Relaxed point defects in Hf11N12 (P-1)

Each is one defect in a periodic cell, named by the atoms that it adds and removes. Nearby atoms may have rearranged, and its site needn't be the most stable one. Unless it was free, the lattice is the bulk crystal's, which may come from another functional.

P in place of one N atom (Hf44N47P), relaxed in r2SCAN:
92
Lattice="-1.597 7.9455 -6.7737 7.9668 1.5816 -6.7744 -0.0093 -3.2031 -13.5479" pbc="T T T"
N 6.367 6.325 -24.819
N 4.781 4.737 -22.598
Hf 6.38 3.162 -22.52
Hf 6.39 6.284 -22.514
N 6.44 0.023 -20.295
Hf 4.776 1.43 -20.309
N 3.274 3.111 -20.319
N 6.293 3.102 -20.332
Hf 4.782 4.741 -20.307
N 3.26 6.384 -20.303
N 6.282 6.382 -20.313
Hf 0.011 3.19 -18.171
Hf 3.199 -0.071 -18.137
Hf 6.349 -0.057 -18.113
N 1.581 1.561 -18.051
N 4.766 1.553 -18.065
Hf 3.146 3.184 -18.12
Hf 6.391 3.187 -18.108
N 4.764 4.758 -18.052
Hf 3.158 6.324 -18.132
Hf 6.402 6.303 -18.118
N 4.776 -1.621 -17.97
N 1.589 4.748 -17.974
N -0.014 3.145 -15.911
N 3.13 -0.075 -15.823
N 6.368 -0.08 -15.828
N -0.021 -0.033 -15.811
Hf 4.677 1.475 -15.786
N 3.138 3.148 -15.841
Hf 4.687 4.83 -15.775
N 0.035 6.302 -15.824
N 3.14 6.382 -15.822
N 6.368 6.396 -15.834
Hf 4.748 -1.672 -15.711
Hf 1.596 -1.648 -15.746
Hf 1.537 1.596 -15.745
Hf 1.55 4.705 -15.711
Hf 4.754 7.99 -15.749
P 6.365 3.155 -15.445
Hf 6.373 0.122 -13.577
N 1.66 1.52 -13.551
N 4.657 1.474 -13.558
Hf 3.179 3.161 -13.564
Hf 6.369 6.209 -13.567
N 4.859 7.891 -13.553
N 1.497 -1.568 -13.548
Hf 3.169 -0.169 -13.548
Hf -0.01 0.117 -13.529
N 1.67 4.802 -13.528
N 4.658 4.846 -13.527
Hf -0.004 6.198 -13.547
Hf 3.182 6.496 -13.548
Hf 1.616 -1.652 -11.356
Hf 1.567 1.614 -11.353
Hf 4.797 1.616 -11.401
Hf 1.585 4.746 -11.353
Hf 4.803 4.729 -11.359
Hf 1.613 7.979 -11.393
Hf 4.758 7.97 -11.36
N 0.007 -0.028 -11.287
N 3.184 -0.009 -11.289
N 6.368 -0.011 -11.296
N 3.194 3.174 -11.279
N 0.002 6.356 -11.282
N 3.192 6.359 -11.282
N 6.376 6.353 -11.291
N 0.008 3.182 -11.206
N 6.376 3.174 -11.205
N 1.637 1.591 -9.067
N 4.78 1.583 -9.144
N 1.639 4.808 -9.053
N 1.589 7.939 -9.135
Hf 0.091 -0.083 -9.009
Hf 3.216 0.021 -8.977
Hf 0.098 3.25 -8.95
Hf 3.237 3.151 -8.969
N 4.791 4.773 -9.047
Hf 0.019 6.394 -8.975
Hf 3.172 6.39 -8.972
Hf 6.356 3.146 -8.938
N 0.12 -0.099 -6.758
N 3.11 -0.051 -6.8
Hf 1.596 1.584 -6.785
Hf 7.961 1.583 -6.78
N 3.114 3.224 -6.776
Hf 1.606 4.919 -6.775
N -0.081 6.311 -6.797
N 0.112 3.264 -6.738
Hf -0.026 0.023 -4.589
Hf -0.013 3.159 -4.584
N 1.583 1.581 -4.504
N -0.006 -0.002 -2.289
